Relaxed point defects in Nb2O5 (C2/m)

Each is one defect in a periodic cell, named by the atoms that it adds and removes. Nearby atoms may have rearranged, and its site needn't be the most stable one. Unless it was free, the lattice is the bulk crystal's, which may come from another functional.

Sc in place of one Nb atom (Nb47O120Sc, charge -1, atomic moments summing to 0.8 μB), loosely relaxed in r2SCAN:
168
Lattice="0 11.3991 0 -14.3761 5.6996 0.0047 4.2024 5.6996 14.4938" pbc="T T T"
O -3.092 1.901 0.798
O -1.044 3.797 0.827
O -3.085 5.701 0.797
O -1.044 7.603 0.827
O -3.092 9.5 0.797
O -1.036 11.4 0.813
O -7.158 5.7 0.908
O -7.159 9.501 0.905
O -7.159 13.298 0.905
O -11.409 5.699 1.063
O -9.067 7.602 1.141
O -11.414 9.498 1.063
O -9.077 11.401 1.118
O -11.414 13.298 1.063
O -9.067 15.198 1.141
O -13.126 7.602 1.309
O -13.132 11.399 1.313
O -13.127 15.197 1.309
Nb -6.972 3.802 1.439
O -5.032 3.803 1.365
Nb -3.117 3.803 1.441
Nb -10.838 7.599 1.435
Nb -6.972 7.597 1.439
O -5.032 7.6 1.364
Nb -3.117 7.599 1.441
Nb -10.842 11.398 1.433
O -5.04 11.4 1.443
Nb -3.115 11.4 1.442
Nb -10.838 15.198 1.435
Nb -13.656 9.499 1.489
Nb -6.981 11.399 1.457
Nb -13.656 13.301 1.49
Nb -13.651 17.099 1.483
O -2.657 11.397 3.131
O -2.765 3.814 3.163
O -10.943 7.6 3.244
O -7.221 7.6 3.208
O -2.765 7.588 3.164
O -10.944 11.395 3.243
O -7.314 11.399 3.209
O -10.944 15.191 3.244
O -7.221 15.2 3.208
O 0.551 3.798 3.271
O 0.552 7.601 3.272
O 0.59 11.4 3.267
O -5.121 11.424 4.802
O -5.104 7.361 4.926
O -5.105 15.418 4.928
O -2.853 5.699 5.027
O -3.239 9.407 5.035
O -3.248 13.391 5.026
O -11.433 9.512 5.142
O -7.018 9.483 5.15
O -11.431 13.28 5.143
O -7.415 5.699 5.154
O 1.135 5.696 5.184
O 1.229 9.5 5.166
O -7.04 13.318 5.152
O 1.231 13.296 5.165
O -11.312 17.097 5.164
Nb -6.934 7.549 5.331
Nb -10.838 7.619 5.328
Nb -10.854 11.395 5.332
Nb -6.933 11.399 5.333
Sc -3.121 11.397 5.277
Nb -10.844 15.175 5.328
Nb -6.943 15.246 5.333
Nb 0.652 3.782 5.403
Nb -3.216 7.587 5.379
Nb 0.654 7.611 5.404
O -9.047 7.763 5.387
O -9.055 11.397 5.39
Nb 0.691 11.399 5.405
O -9.052 15.047 5.389
Nb -3.216 15.234 5.382
O -1.145 3.659 5.519
O -1.141 7.711 5.525
O -1.075 11.402 5.536
O -11.175 11.396 7.221
O -6.75 11.399 7.249
O -11.159 15.183 7.223
O -11.156 19.01 7.223
O 0.999 3.795 7.272
O -3.433 7.541 7.276
O -6.759 7.559 7.251
O 1.003 7.604 7.273
O -3.446 11.4 7.283
O 1.057 11.399 7.281
O -6.761 15.238 7.252
O -3.431 15.263 7.276
O -9.035 11.398 8.99
O -9.038 15.2 9.002
O -9.038 18.996 9.003
Nb -6.952 7.593 9.146
O -1.107 7.602 9.115
Nb -10.823 11.397 9.099
Nb -6.918 11.396 9.149
Nb -3.216 11.402 9.07
O -1.101 11.396 9.086
Nb -10.834 15.195 9.099
Nb -6.953 15.199 9.147
O -1.107 15.192 9.117
Nb -10.834 18.998 9.098
Nb -3.227 7.603 9.183
Nb 0.687 7.598 9.171
Nb 0.691 11.397 9.16
Nb -3.227 15.202 9.186
Nb 0.687 15.197 9.171
O 1.235 5.698 9.343
O -11.36 9.499 9.326
O -2.975 9.483 9.344
O 1.246 9.498 9.349
O -11.359 13.296 9.327
O -2.974 13.316 9.342
O 1.246 13.299 9.348
O -11.353 17.097 9.329
O -7.167 9.492 9.388
O -7.167 13.304 9.387
O -7.18 17.097 9.43
O -2.943 17.099 9.388
O -5.101 7.582 9.604
O -5.1 11.399 9.612
O -5.101 15.213 9.604
O -10.74 11.398 11.226
O -10.74 15.195 11.228
O -10.74 19.001 11.228
O -2.966 7.601 11.318
O 0.777 7.599 11.254
O -7.406 11.399 11.314
O -2.943 11.399 11.306
O 0.771 11.401 11.25
O -7.399 15.185 11.321
O -2.967 15.196 11.319
O 0.778 15.201 11.254
O -7.399 19.011 11.321
Nb 3.48 5.699 13.011
Nb 3.475 9.497 13.01
Nb -7.053 11.398 13.049
Nb 3.475 13.299 13.01
Nb 0.661 7.6 13.064
O -5.153 11.398 13.134
Nb -3.195 11.399 13.055
Nb 0.662 11.4 13.059
Nb -7.062 15.196 13.057
Nb -3.205 15.199 13.085
Nb 0.662 15.199 13.064
Nb -7.062 18.999 13.057
Nb -3.205 18.999 13.085
O 2.952 7.598 13.186
O 2.953 11.398 13.185
O -5.154 15.201 13.155
O 2.952 15.199 13.186
O -5.154 18.993 13.154
O -1.11 7.594 13.363
O 1.236 9.499 13.425
O -1.107 11.398 13.368
O 1.237 13.299 13.425
O -1.11 15.202 13.362
O 1.234 17.099 13.431
O -3.018 9.498 13.62
O -3.018 13.3 13.62
O -3.014 17.098 13.627
O -9.127 11.398 13.66
O -7.093 13.297 13.69
O -9.133 15.196 13.665
O -7.103 17.097 13.685
O -9.133 18.999 13.665
O -7.093 20.898 13.69

Sc in place of one Nb atom (Nb47O120Sc, charge +1, atomic moments summing to 0.8 μB), loosely relaxed in r2SCAN:
168
Lattice="0 11.3991 0 -14.3761 5.6996 0.0047 4.2024 5.6996 14.4938" pbc="T T T"
O -3.082 1.898 0.78
O -3.071 5.653 0.838
O -1.022 11.395 0.842
O -1.052 3.775 0.856
O -7.132 5.697 0.902
O -1.038 7.575 0.852
O -7.126 9.498 0.903
O -3.068 9.482 0.889
O -7.132 13.294 0.902
O -11.395 5.689 1.071
O -9.041 7.589 1.148
O -11.394 9.488 1.069
O -11.398 13.285 1.067
O -9.046 11.39 1.209
O -9.049 15.185 1.159
O -5.014 3.782 1.324
O -13.109 7.595 1.325
O -5.009 7.576 1.342
O -13.12 11.384 1.303
O -13.115 15.182 1.309
Nb -6.977 3.804 1.423
Nb -10.817 7.592 1.432
Nb -6.955 7.602 1.428
Nb -6.947 11.397 1.446
O -5.005 11.405 1.386
Nb -3.089 11.404 1.445
Nb -10.831 15.184 1.435
Nb -3.129 3.757 1.469
Nb -3.102 7.555 1.468
Nb -13.651 9.489 1.481
Nb -10.828 11.385 1.453
Nb -13.639 13.282 1.485
Nb -13.623 17.088 1.496
O -2.804 7.435 3.214
O -10.918 7.591 3.247
O -7.171 7.641 3.211
O -7.166 11.41 3.236
O -2.72 11.626 3.167
O -10.949 15.172 3.246
O -7.153 15.235 3.206
O -2.888 3.63 3.252
O 0.534 3.817 3.268
O 0.578 7.572 3.272
O -10.989 11.379 3.26
O 0.639 11.38 3.277
O -3.395 9.483 4.88
O -5.024 11.828 4.892
O -5.039 15.561 4.939
O -5.068 7.228 4.974
O -11.532 9.496 5.137
O -6.666 9.607 5.13
O -11.469 13.263 5.147
O 1.276 13.282 5.149
O 1.057 5.663 5.225
O -7.397 5.78 5.212
O 1.249 9.495 5.164
O -4.431 12.976 5.226
O -7.14 13.366 5.154
O -11.262 17.107 5.188
Nb -10.789 7.65 5.314
Nb -6.888 7.741 5.305
O -8.999 7.943 5.332
Sc -2.981 11.341 5.268
Nb -7.23 11.531 5.349
Nb -10.825 15.176 5.319
Nb -6.926 15.389 5.315
O -1.238 3.296 5.353
Nb 0.57 3.698 5.373
Nb -3.167 4.012 5.353
O -2.67 5.72 5.357
Nb 0.618 7.622 5.385
Nb -3.258 7.737 5.375
O -1.174 7.859 5.439
O -9.136 11.291 5.371
Nb -11.02 11.377 5.36
Nb 0.772 11.389 5.421
O -9.032 15.1 5.358
O -1.019 11.481 5.494
O 0.834 3.763 7.243
O -6.8 7.675 7.232
O -3.409 7.786 7.245
O -11.193 11.371 7.225
O -6.834 11.446 7.213
O -3.32 11.37 7.245
O -3.352 14.996 7.188
O -11.139 15.143 7.215
O -6.748 15.235 7.226
O -11.1 19.019 7.206
O 0.937 7.598 7.258
O 1.071 11.385 7.287
O -9.048 11.386 8.985
O -9.029 15.205 9.006
O -9.034 18.987 9.05
Nb -6.964 7.666 9.13
Nb -10.827 11.383 9.149
Nb -3.18 11.375 9.067
O -1.077 11.375 9.105
Nb -6.927 11.462 9.146
Nb -10.828 15.18 9.095
Nb -6.959 15.254 9.123
O -3.008 17.083 9.089
Nb -10.833 18.987 9.101
Nb -3.231 7.599 9.193
O -1.113 7.58 9.166
Nb 0.68 7.585 9.17
Nb 0.711 11.382 9.189
Nb -3.228 15.153 9.154
O -1.113 15.205 9.217
Nb 0.678 15.186 9.187
O 1.232 5.681 9.322
O -11.378 9.485 9.298
O 1.256 9.48 9.346
O -11.359 13.278 9.314
O 1.252 13.29 9.33
O -11.344 17.084 9.314
O -7.167 9.527 9.398
O -2.953 9.485 9.398
O -7.183 13.32 9.393
O -2.937 13.286 9.355
O -7.139 17.117 9.38
O -5.086 11.41 9.491
O -5.087 15.166 9.545
O -5.098 7.604 9.569
O 0.817 7.565 11.246
O -10.751 11.36 11.238
O -10.741 15.175 11.226
O -10.767 19.001 11.233
O -2.988 7.474 11.29
O -7.359 11.413 11.305
O -2.974 11.408 11.296
O 0.807 11.4 11.263
O -7.358 15.215 11.314
O 0.818 15.178 11.273
O -2.997 15.288 11.276
O -7.361 19.002 11.317
Nb 3.49 5.679 13.035
Nb 3.48 9.48 13.01
Nb 3.48 13.282 13.019
Nb 0.673 7.581 13.052
Nb -7.034 11.395 13.05
Nb -3.182 11.398 13.05
Nb 0.677 11.379 13.074
Nb -7.044 15.196 13.058
Nb -3.19 15.206 13.057
Nb 0.679 15.179 13.08
Nb -7.047 18.99 13.059
Nb -3.195 18.979 13.071
O 2.963 7.576 13.193
O -5.14 11.39 13.166
O 2.962 11.381 13.201
O -5.135 15.192 13.168
O 2.959 15.183 13.228
O -5.136 18.982 13.172
O -1.104 7.583 13.328
O -1.1 15.197 13.344
O 1.242 9.48 13.43
O -1.098 11.382 13.353
O 1.239 13.279 13.471
O 1.24 17.079 13.465
O -3.014 9.481 13.592
O -3.003 13.308 13.597
O -9.115 11.387 13.663
O -7.08 13.291 13.693
O -9.128 15.183 13.668
O -7.078 17.089 13.701
O -3.01 17.091 13.657
O -9.124 18.983 13.662
O -7.08 20.889 13.692

Sc in place of one Nb atom (Nb47O120Sc, charge +3, atomic moments summing to 0.9 μB), loosely relaxed in r2SCAN:
168
Lattice="0 11.3991 0 -14.3761 5.6996 0.0047 4.2024 5.6996 14.4938" pbc="T T T"
O -3.077 1.929 0.711
O -1.04 3.797 0.817
O -3.064 5.681 0.831
O -1.028 7.597 0.823
O -3.071 9.502 0.822
O -1.019 11.413 0.81
O -7.132 5.716 0.86
O -7.119 9.527 0.9
O -7.122 13.304 0.904
O -11.393 5.702 1.072
O -9.03 7.6 1.146
O -11.382 9.501 1.055
O -11.376 13.3 1.056
O -5 11.421 1.185
O -9.028 15.22 1.2
O -5.004 3.811 1.287
O -13.102 7.605 1.336
O -5.011 7.596 1.34
O -13.106 11.399 1.27
O -9.004 11.409 1.316
Nb -3.117 11.428 1.314
O -13.103 15.201 1.304
Nb -6.948 3.791 1.441
Nb -3.109 3.778 1.432
Nb -10.808 7.605 1.434
Nb -6.948 7.641 1.444
Nb -3.096 7.587 1.436
Nb -10.815 11.399 1.448
Nb -10.815 15.199 1.444
Nb -13.644 9.507 1.465
Nb -6.936 11.419 1.457
Nb -13.629 13.297 1.462
Nb -13.632 17.101 1.5
O -2.822 11.674 3.078
O -2.869 3.597 3.205
O -10.913 7.61 3.248
O -7.187 7.616 3.217
O -2.789 7.584 3.185
O -11.064 11.382 3.24
O -7.088 15.218 3.224
O 0.511 3.849 3.251
O 0.586 7.57 3.252
O -6.864 11.42 3.26
O 0.54 11.374 3.278
O -10.96 15.174 3.252
O -5.056 7.224 4.907
Sc -2.931 11.286 5.022
O -4.965 15.066 5.004
O -2.692 5.698 5.119
O -11.567 9.46 5.144
O -6.71 9.526 5.142
O -3.443 9.491 5.056
O 1.248 13.249 5.132
O -7.265 13.26 5.128
O 1.077 5.649 5.218
O -7.216 5.654 5.236
O 1.237 9.48 5.156
O -9.151 11.118 5.217
O -11.44 13.251 5.157
O -11.308 17.091 5.176
O -1.245 3.211 5.321
Nb 0.584 3.668 5.343
Nb -3.088 3.971 5.319
Nb -10.803 7.599 5.314
Nb -6.916 7.558 5.322
Nb -3.269 7.668 5.347
O -8.994 7.786 5.346
Nb -11.035 11.346 5.332
Nb -7.27 11.348 5.333
Nb -10.81 15.16 5.318
Nb -6.883 15.151 5.332
Nb 0.613 7.601 5.352
O -1.18 7.812 5.424
Nb 0.739 11.353 5.411
O -9.018 15.135 5.367
O -4.935 12.018 5.513
O -1.07 11.397 5.579
O -4.667 12.265 6.842
O -3.44 11.829 7.108
O 0.772 3.774 7.213
O -3.414 7.546 7.202
O -6.775 7.64 7.232
O 0.925 7.6 7.234
O -7.032 11.346 7.229
O -11.103 11.374 7.2
O -6.743 15.096 7.237
O -3.252 15.149 7.196
O -11.141 15.167 7.209
O -11.118 19.03 7.199
O 1.06 11.397 7.265
O -3.028 9.624 8.879
O -1.117 11.42 9.032
O -9.017 15.228 8.992
O -9.024 19.014 9.014
Nb -6.957 7.552 9.135
Nb 0.671 7.63 9.132
Nb -3.226 7.743 9.145
Nb -6.983 11.336 9.15
Nb -10.854 11.418 9.144
O -9.063 11.434 9.082
Nb -6.956 15.128 9.138
Nb -10.821 15.217 9.086
Nb -10.827 19.014 9.094
O -1.134 7.687 9.166
Nb 0.689 11.416 9.159
O -1.121 15.237 9.244
Nb 0.674 15.215 9.165
Nb -3.209 15.31 9.153
O -3.018 17.174 9.195
O 1.222 5.709 9.263
O -11.396 9.51 9.263
O 1.243 9.516 9.318
O -11.379 13.31 9.28
O -2.976 13.327 9.301
O 1.239 13.313 9.294
O -11.355 17.113 9.297
O -5.074 11.418 9.414
O -7.141 13.28 9.441
O -7.094 17.092 9.352
O -5.081 7.702 9.545
O -7.165 9.498 9.454
Nb -3.158 11.484 9.483
O -5.07 15.199 9.505
O 0.832 7.564 11.199
O -2.994 7.765 11.236
O -10.794 11.375 11.224
O 0.747 11.43 11.22
O -10.731 15.194 11.201
O 0.837 15.205 11.236
O -10.755 19.033 11.209
O -7.331 11.399 11.313
O -7.333 15.226 11.309
O -3.008 15.259 11.264
O -7.344 18.96 11.311
O -2.933 11.284 11.353
Nb 3.487 5.699 13.02
Nb 0.679 7.613 13
Nb 3.496 9.503 12.987
Nb 0.669 11.404 13.036
Nb 3.496 13.302 12.999
Nb -3.183 15.239 13.047
Nb 0.682 15.189 13.039
Nb -3.179 19.031 13.029
Nb -7.074 11.4 13.062
Nb -7.03 15.205 13.056
Nb -7.028 18.995 13.052
O 2.967 7.599 13.159
O -5.115 11.412 13.174
Nb -3.223 11.418 13.217
O 2.964 11.404 13.159
O -5.121 15.195 13.182
O 2.96 15.201 13.203
O -5.114 19.01 13.157
O -1.103 7.617 13.271
O -1.099 11.406 13.345
O -1.1 15.198 13.301
O 1.25 9.508 13.379
O 1.245 13.296 13.437
O 1.238 17.101 13.44
O -9.105 11.402 13.643
O -3.004 13.321 13.603
O -9.11 15.196 13.65
O -3.023 17.131 13.586
O -9.105 19.005 13.644
O -3.014 9.501 13.651
O -7.06 13.295 13.687
O -7.036 17.102 13.705
O -7.045 20.906 13.688

Zr in place of one Nb atom (Nb47O120Zr, charge -1), loosely relaxed in r2SCAN:
168
Lattice="0 11.3991 0 -14.3761 5.6996 0.0047 4.2024 5.6996 14.4938" pbc="T T T"
O -3.085 1.898 0.819
O -1.045 3.795 0.838
O -3.075 5.7 0.84
O -1.045 7.606 0.838
O -3.085 9.503 0.819
O -1.048 11.4 0.833
O -7.162 5.7 0.905
O -7.155 9.5 0.895
O -7.155 13.3 0.894
O -11.406 5.699 1.053
O -9.061 7.604 1.145
O -11.406 9.5 1.051
O -9.062 11.401 1.136
O -11.406 13.298 1.051
O -9.061 15.197 1.145
O -13.124 7.603 1.297
O -13.123 11.4 1.293
O -13.124 15.197 1.298
Nb -6.968 3.799 1.429
O -5.022 3.804 1.353
Nb -10.837 7.6 1.425
Nb -6.968 7.6 1.429
O -5.022 7.598 1.354
Nb -10.836 11.399 1.427
Nb -6.972 11.399 1.435
O -5.027 11.401 1.356
Nb -3.114 11.4 1.449
Nb -10.837 15.198 1.424
Nb -3.11 3.792 1.453
Nb -3.11 7.609 1.453
Nb -13.647 9.5 1.48
Nb -13.647 13.3 1.48
Nb -13.649 17.1 1.478
O -2.777 3.778 3.188
O -10.957 7.602 3.229
O -7.203 7.609 3.2
O -2.776 7.623 3.188
O -10.949 11.398 3.231
O -7.216 11.401 3.201
O -2.784 11.4 3.186
O -10.956 15.193 3.229
O -7.203 15.192 3.2
O 0.572 3.811 3.259
O 0.571 7.589 3.259
O 0.574 11.4 3.25
O -5.075 7.588 4.917
O -5.076 11.399 4.873
O -5.075 15.215 4.916
O -3 5.701 5.062
O -11.404 9.501 5.14
O -3.027 9.494 5.114
O -11.404 13.298 5.141
O -3.028 13.307 5.113
O -11.41 17.099 5.132
O -7.21 5.7 5.151
O 1.204 5.701 5.156
O -7.196 9.498 5.17
O 1.196 9.49 5.153
O -7.195 13.3 5.171
O 1.196 13.31 5.153
Nb -10.86 7.599 5.318
Nb -6.943 7.594 5.322
Nb -10.846 11.4 5.327
Nb -6.923 11.394 5.338
Nb -10.86 15.201 5.318
Nb -6.943 15.195 5.322
Nb 0.673 3.801 5.397
O -9.061 7.601 5.354
Nb -3.207 7.596 5.369
Nb 0.673 7.601 5.397
O -9.047 11.402 5.361
Nb -3.212 11.402 5.371
Nb 0.661 11.401 5.415
O -9.061 15.202 5.354
Nb -3.207 15.208 5.369
O -1.131 3.797 5.486
O -1.131 7.604 5.486
O -1.156 11.401 5.468
O -6.765 7.585 7.238
O -11.142 11.398 7.214
O -6.715 11.398 7.24
O -3.466 11.401 7.242
O 0.995 11.401 7.221
O -11.153 15.191 7.213
O -6.764 15.214 7.238
O -11.153 19.003 7.213
O 0.993 3.826 7.265
O -3.402 7.558 7.254
O 0.993 7.574 7.265
O -3.403 15.243 7.254
O -9.006 11.397 9.003
O -9.042 15.167 9.006
O -9.042 19.029 9.007
Nb -6.968 7.588 9.132
O -1.117 7.67 9.114
Nb -10.797 11.397 9.094
Nb -3.137 11.407 9.149
O -1.219 11.391 9.112
O -1.117 15.126 9.115
Nb -10.845 15.186 9.092
Nb -6.968 15.204 9.131
Nb -10.845 19.007 9.093
Nb -3.232 7.588 9.18
Nb 0.687 7.598 9.169
Nb -6.879 11.396 9.154
Zr 0.704 11.398 9.216
Nb -3.231 15.224 9.18
Nb 0.687 15.198 9.169
O 1.244 5.699 9.346
O -11.337 9.513 9.327
O -11.337 13.281 9.326
O -11.341 17.096 9.313
O 1.291 9.44 9.356
O -7.125 9.485 9.394
O -3.123 9.477 9.367
O -7.127 13.31 9.392
O -3.115 13.323 9.365
O 1.291 13.357 9.355
O -7.241 17.097 9.406
O -2.896 17.099 9.404
O -5.103 7.485 9.573
O -5.092 11.398 9.629
O -5.102 15.307 9.573
O -10.738 11.399 11.231
O -10.748 15.205 11.23
O -10.749 18.99 11.23
O -2.964 7.607 11.309
O 0.763 7.574 11.265
O -7.394 11.399 11.311
O -2.984 11.401 11.306
O 0.78 11.402 11.32
O -7.391 15.192 11.312
O -2.964 15.19 11.309
O 0.764 15.225 11.265
O -7.391 19.004 11.312
Nb 3.467 5.699 13.008
Nb 3.467 9.501 13.008
Nb -7.069 11.398 13.049
Nb 3.467 13.295 13.009
Nb -7.064 15.198 13.05
Nb -7.064 18.998 13.05
Nb 0.656 7.598 13.068
Nb -3.215 11.4 13.069
Nb 0.646 11.4 13.114
O -5.153 15.198 13.15
Nb -3.207 15.199 13.075
Nb 0.656 15.201 13.068
O -5.153 18.997 13.149
Nb -3.207 19 13.075
O 2.944 7.6 13.188
O -5.161 11.398 13.162
O 2.95 11.399 13.211
O 2.944 15.198 13.188
O -1.117 7.603 13.366
O -1.133 11.398 13.382
O -1.117 15.193 13.366
O 1.227 17.099 13.449
O 1.227 9.495 13.455
O 1.227 13.303 13.457
O -3.026 9.5 13.615
O -3.026 13.298 13.616
O -3.02 17.099 13.61
O -9.136 11.398 13.653
O -7.096 13.299 13.68
O -9.136 15.198 13.654
O -7.094 17.098 13.677
O -9.136 18.998 13.654
O -7.096 20.897 13.68

Zr in place of one Nb atom (Nb47O120Zr, charge +1), loosely relaxed in r2SCAN:
168
Lattice="0 11.3991 0 -14.3761 5.6996 0.0047 4.2024 5.6996 14.4938" pbc="T T T"
O -3.085 1.866 0.791
O -1.048 3.769 0.844
O -3.078 5.646 0.822
O -1.039 7.572 0.846
O -1.023 11.386 0.825
O -7.137 5.706 0.909
O -7.127 9.509 0.902
O -3.079 9.465 0.853
O -7.133 13.297 0.914
O -11.398 5.691 1.066
O -9.043 7.591 1.147
O -11.394 9.489 1.073
O -11.399 13.285 1.067
O -9.046 11.389 1.183
O -9.055 15.182 1.168
O -5.022 3.778 1.345
O -13.108 7.594 1.325
O -13.115 11.384 1.314
O -13.119 15.183 1.297
Nb -6.977 3.817 1.44
Nb -10.817 7.59 1.431
Nb -6.954 7.621 1.435
O -5.014 7.573 1.355
Nb -10.824 11.386 1.446
Nb -6.948 11.408 1.448
O -5.008 11.39 1.423
Nb -3.09 11.363 1.437
Nb -10.836 15.186 1.432
Nb -3.127 3.736 1.45
Nb -3.103 7.536 1.461
Nb -13.65 9.487 1.48
Nb -13.641 13.285 1.483
Nb -13.629 17.088 1.489
O -2.848 3.624 3.215
O -2.798 7.422 3.203
O -10.905 7.576 3.248
O -7.183 7.725 3.213
O -7.2 11.446 3.24
O -2.664 11.43 3.16
O -10.974 15.174 3.242
O -7.192 15.283 3.217
O 0.533 3.805 3.265
O 0.576 7.592 3.269
O -10.948 11.38 3.26
O 0.618 11.378 3.27
O -4.945 11.992 4.827
O -3.369 9.37 4.936
O -5.13 15.58 4.926
O -5.105 7.229 4.971
O -11.475 9.52 5.149
O -6.565 9.675 5.139
O -3.993 13.117 5.114
O 1.283 13.301 5.149
O -2.83 5.578 5.238
O 1.068 5.66 5.208
O -7.469 5.88 5.187
O 1.207 9.497 5.175
O -11.449 13.259 5.151
O -7.138 13.469 5.185
O -11.316 17.116 5.179
Nb -10.79 7.682 5.311
Nb -6.904 7.84 5.31
O -9.002 8.025 5.342
Zr -3.03 11.25 5.332
Nb -10.883 11.393 5.345
Nb -7.053 11.659 5.326
Nb -10.87 15.187 5.319
Nb -3.302 15.213 5.328
Nb -7.009 15.51 5.33
O -1.24 3.342 5.397
Nb 0.556 3.714 5.372
Nb -3.269 7.543 5.394
Nb 0.624 7.579 5.385
O -9.027 11.364 5.387
Nb 0.777 11.405 5.416
O -9.071 15.153 5.351
O -1.181 7.702 5.463
O -1.045 11.569 5.467
O 0.875 3.77 7.244
O -6.802 7.71 7.233
O -11.163 11.376 7.212
O -6.775 11.5 7.213
O -3.393 15.027 7.211
O -11.152 15.152 7.217
O -6.786 15.332 7.234
O -11.093 18.981 7.2
O -3.412 7.648 7.257
O 0.961 7.603 7.258
O -3.333 11.264 7.291
O 1.026 11.383 7.277
O -9.042 11.404 8.985
O -9.036 15.214 9.008
O -9.036 18.99 9.046
O -1.115 7.557 9.132
Nb -6.971 7.688 9.131
Nb -10.829 11.382 9.121
O -1.088 11.363 9.129
Nb -6.946 11.484 9.123
Nb -10.834 15.179 9.096
Nb -6.964 15.282 9.132
Nb -10.837 18.981 9.096
Nb -3.231 7.566 9.218
Nb 0.68 7.575 9.16
Nb -3.206 11.343 9.151
Nb 0.699 11.375 9.199
Nb -3.231 15.134 9.159
O -1.119 15.181 9.178
Nb 0.676 15.18 9.167
O -3 17.057 9.205
O 1.24 5.676 9.319
O -11.371 9.479 9.286
O 1.246 9.477 9.343
O -11.362 13.274 9.314
O 1.248 13.282 9.322
O -11.357 17.078 9.312
O -7.179 9.548 9.399
O -2.941 9.451 9.424
O -7.174 13.343 9.388
O -2.948 13.258 9.351
O -7.138 17.145 9.408
O -5.096 11.393 9.535
O -5.1 7.613 9.569
O -5.094 15.168 9.553
O 0.791 7.562 11.243
O -10.75 11.353 11.225
O -10.743 15.172 11.225
O -10.766 18.986 11.227
O -2.979 7.489 11.309
O -7.36 11.435 11.305
O -2.973 11.391 11.313
O 0.802 11.389 11.262
O -7.372 15.228 11.315
O -2.991 15.226 11.287
O 0.807 15.17 11.257
O -7.364 19.029 11.319
Nb 3.488 5.671 13.019
Nb 0.669 7.568 13.049
Nb 3.48 9.471 13.008
Nb -7.045 11.402 13.047
Nb 3.478 13.272 13.012
Nb -3.195 11.398 13.077
Nb 0.671 11.369 13.075
Nb -7.047 15.201 13.056
Nb -3.193 15.201 13.064
Nb 0.675 15.166 13.063
Nb -7.051 18.997 13.059
Nb -3.197 18.983 13.089
O 2.956 7.568 13.18
O -5.141 11.392 13.172
O 2.961 11.371 13.195
O -5.137 15.196 13.163
O 2.956 15.174 13.21
O -5.137 18.982 13.175
O -1.104 7.585 13.345
O -1.101 15.191 13.341
O 1.238 9.467 13.432
O -1.102 11.379 13.356
O 1.239 13.268 13.454
O 1.234 17.066 13.457
O -3.019 9.488 13.616
O -3.005 13.305 13.615
O -9.116 11.388 13.651
O -7.078 13.296 13.692
O -9.127 15.18 13.666
O -7.08 17.091 13.698
O -3.004 17.092 13.654
O -9.126 18.978 13.659
O -7.079 20.893 13.689
